Relaxed structures: Pm-3m RuAl(110) on Cmcm LaRh(111)

8 cells of RuAl(110) on 3 of LaRh(111), with [1-12] along [11-2]; the film is strained by +1.6% and −0.5% in the plane and −0.1% along its normal. The learned potential PET-MAD placed the film on the substrate, for up to three pairs of terminations. DFT then relaxed up to 6 Å on each side of the interface, with the rest of the substrate held and the rest of the film rigid, and the same atoms of each slab alone.

The interface (48 Al, 30 La, 30 Rh and 48 Ru atoms), relaxed in r2SCAN+rVV10:
156
Lattice="4.3236 5.9303 0 -12.7845 5.9303 0 0 0 38.4" pbc="T T F"
La -10.159 7.328 7.162
La -4.456 7.328 7.162
La 1.247 7.328 7.162
Rh -0.565 1.914 7.448
Rh -7.647 7.844 7.448
Rh -1.944 7.844 7.448
La -7.208 4.77 7.794
La -1.505 4.77 7.794
La -8.587 10.701 7.794
Rh -4.425 4.326 7.983
Rh 1.278 4.326 7.983
Rh -5.804 10.256 7.983
Rh -2.583 2.619 9.672
Rh -9.665 8.55 9.672
Rh -3.963 8.55 9.672
La 0.304 2.174 10.013
La -6.778 8.104 10.013
La -1.075 8.104 10.013
La -9.606 5.538 10.472
La -3.903 5.538 10.472
La 1.799 5.538 10.472
Rh -6.768 5.028 10.644
Rh -1.065 5.028 10.644
Rh -8.147 10.958 10.644
Rh -5.153 3.402 12.451
Rh 0.55 3.403 12.451
Rh -6.532 9.333 12.451
La -2.302 2.841 12.589
La -9.384 8.772 12.589
La -3.681 8.772 12.589
La -12.235 6.28 13.206
La -6.532 6.28 13.206
La -0.829 6.28 13.206
Rh -9.383 5.719 13.345
Rh -3.681 5.719 13.345
Rh 2.022 5.719 13.345
Rh -2.201 4.008 15.217
Rh -7.85 4.111 15.222
Rh -9.223 9.959 15.176
La -4.995 3.636 15.334
La 0.659 3.608 15.335
La -6.355 9.572 15.307
La 2.206 6.877 15.909
La -3.458 7.043 15.934
La -9.233 6.956 15.961
Rh -12.043 6.355 16.092
Rh -0.635 6.392 16.091
Rh -6.239 6.375 16.153
La -9.077 10.101 18.101
La -1.972 4.561 18.152
La -7.694 4.469 18.291
Rh 0.6 4.883 18.404
La -6.121 7.825 18.419
La 0.732 1.865 18.522
Rh -4.67 5.18 18.539
La -0.141 7.99 18.48
Rh -6.46 10.85 18.451
Rh -3.01 7.591 18.749
Rh -9.11 7.177 18.759
Rh 2.551 6.594 18.931
Ru 0.579 3.506 20.845
Ru -12.228 6.33 20.847
Ru -7.88 9.314 20.758
Ru -3.696 3.51 20.883
Al -10.041 4.886 20.888
Ru -7.868 6.395 20.932
Ru -3.71 6.351 20.879
Ru 0.551 6.376 20.861
Ru -3.662 9.27 20.924
Al -1.58 2.025 20.976
Al -5.833 4.901 20.952
Al 2.717 4.921 21.004
Al -10.065 7.904 21.011
Al -1.576 7.832 21.098
Al -1.54 4.943 21.159
Al -5.769 7.857 21.271
Al -3.714 1.948 23.001
Al 0.595 1.929 22.966
Al -7.949 4.901 23.028
Al 0.605 4.916 23.018
Ru -10.075 6.366 23.008
Ru 2.744 6.414 23.023
Al -7.93 7.881 23.023
Ru -10.053 9.352 23.03
Al -7.925 10.833 22.977
Ru -5.832 3.436 23.061
Ru -1.538 3.392 23.08
Al -3.662 4.891 23.057
Ru -5.795 6.333 23.123
Ru -1.535 6.399 23.12
Al -3.661 7.859 23.067
Ru -5.784 9.412 23.093
Ru -3.684 3.415 25.136
Ru 0.603 3.413 25.118
Al 2.742 4.911 25.131
Ru -12.216 6.393 25.107
Ru -7.944 6.393 25.134
Ru 0.62 6.391 25.128
Al -10.063 7.865 25.128
Ru -7.918 9.365 25.121
Ru -3.65 9.354 25.14
Al -1.556 1.93 25.16
Al -10.092 4.929 25.168
Al -5.821 4.883 25.185
Al -1.527 4.889 25.168
Ru -3.665 6.382 25.152
Al -5.797 7.876 25.161
Al -1.512 7.888 25.168
Al -3.697 1.94 27.238
Al 0.58 1.94 27.238
Al -7.951 4.905 27.238
Al -3.674 4.905 27.238
Al 0.603 4.905 27.238
Al -7.928 7.87 27.238
Al -3.651 7.87 27.238
Al -7.905 10.835 27.238
Ru -5.823 3.423 27.253
Ru -1.546 3.423 27.253
Ru -10.077 6.388 27.253
Ru -5.8 6.388 27.253
Ru -1.523 6.388 27.253
Ru 2.754 6.388 27.253
Ru -10.054 9.353 27.253
Ru -5.777 9.353 27.253
Al -1.558 1.94 29.347
Ru -3.685 3.422 29.318
Ru 0.592 3.423 29.318
Al -10.089 4.905 29.347
Al -5.812 4.905 29.347
Al -1.535 4.905 29.347
Al 2.742 4.905 29.347
Ru -12.216 6.388 29.318
Ru -7.939 6.388 29.318
Ru -3.662 6.388 29.318
Ru 0.615 6.388 29.318
Al -10.066 7.87 29.347
Al -5.789 7.87 29.347
Al -1.512 7.87 29.347
Ru -7.915 9.353 29.318
Ru -3.638 9.353 29.318
Al -3.697 1.942 31.389
Al 0.58 1.942 31.389
Ru -5.824 3.424 31.41
Ru -1.547 3.424 31.41
Al -7.951 4.907 31.389
Al -3.674 4.907 31.389
Al 0.603 4.907 31.389
Ru -10.078 6.389 31.41
Ru -5.801 6.389 31.41
Ru -1.524 6.389 31.41
Ru 2.753 6.389 31.41
Al -7.928 7.872 31.389
Al -3.651 7.872 31.389
Ru -10.055 9.354 31.41
Ru -5.778 9.354 31.41
Al -7.904 10.837 31.389

The strained slab of Pm-3m RuAl(110) alone (48 Al and 48 Ru atoms), relaxed in r2SCAN+rVV10:
96
Lattice="4.3236 5.9303 0 -12.7845 5.9303 0 0 0 24" pbc="T T F"
Al -1.537 1.936 6.786
Ru -3.664 3.419 6.76
Ru 0.613 3.419 6.76
Al -10.068 4.902 6.786
Al -5.791 4.902 6.786
Al -1.514 4.902 6.786
Al 2.763 4.901 6.786
Ru -12.195 6.384 6.76
Ru -7.918 6.384 6.76
Ru -3.641 6.384 6.76
Ru 0.636 6.384 6.76
Al -10.045 7.867 6.786
Al -5.767 7.867 6.786
Al -1.49 7.867 6.786
Ru -7.894 9.349 6.76
Ru -3.617 9.349 6.76
Al -3.676 1.936 8.843
Al 0.601 1.936 8.843
Al -7.93 4.901 8.843
Al -3.653 4.901 8.843
Al 0.624 4.901 8.843
Al -7.907 7.866 8.843
Al -3.63 7.867 8.843
Al -7.884 10.832 8.843
Ru -5.803 3.419 8.866
Ru -1.526 3.419 8.866
Ru -10.057 6.384 8.866
Ru -5.78 6.384 8.866
Ru -1.503 6.384 8.866
Ru 2.774 6.384 8.866
Ru -10.034 9.349 8.866
Ru -5.757 9.349 8.866
Ru -3.665 3.419 10.938
Ru 0.612 3.418 10.938
Ru -12.196 6.384 10.938
Ru -7.919 6.383 10.938
Ru -3.642 6.384 10.938
Ru 0.635 6.384 10.938
Ru -7.896 9.349 10.938
Ru -3.619 9.349 10.938
Al -1.538 1.936 10.954
Al -10.069 4.901 10.954
Al -5.792 4.901 10.954
Al -1.515 4.901 10.954
Al 2.762 4.901 10.954
Al -10.046 7.866 10.954
Al -5.769 7.866 10.954
Al -1.492 7.866 10.954
Al -3.679 1.936 13.039
Al 0.598 1.936 13.039
Al -7.932 4.901 13.039
Al -3.655 4.901 13.039
Al 0.622 4.901 13.039
Al -7.909 7.866 13.039
Al -3.632 7.866 13.039
Al -7.886 10.831 13.039
Ru -5.804 3.418 13.054
Ru -1.527 3.418 13.054
Ru -10.058 6.384 13.054
Ru -5.781 6.383 13.054
Ru -1.504 6.383 13.054
Ru 2.773 6.384 13.054
Ru -10.035 9.349 13.054
Ru -5.758 9.349 13.054
Al -1.54 1.935 15.149
Ru -3.666 3.418 15.12
Ru 0.611 3.418 15.12
Al -10.07 4.9 15.149
Al -5.793 4.9 15.149
Al -1.516 4.9 15.149
Al 2.761 4.9 15.149
Ru -12.197 6.383 15.12
Ru -7.92 6.383 15.12
Ru -3.643 6.383 15.12
Ru 0.634 6.383 15.12
Al -10.047 7.865 15.149
Al -5.77 7.865 15.149
Al -1.493 7.865 15.149
Ru -7.897 9.348 15.12
Ru -3.62 9.348 15.12
Al -3.679 1.937 17.191
Al 0.598 1.937 17.191
Ru -5.806 3.419 17.212
Ru -1.529 3.419 17.212
Al -7.932 4.902 17.191
Al -3.655 4.902 17.191
Al 0.622 4.902 17.191
Ru -10.059 6.385 17.212
Ru -5.782 6.385 17.212
Ru -1.505 6.385 17.212
Ru 2.772 6.385 17.212
Al -7.909 7.867 17.191
Al -3.632 7.868 17.191
Ru -10.036 9.35 17.212
Ru -5.759 9.35 17.212
Al -7.886 10.833 17.191
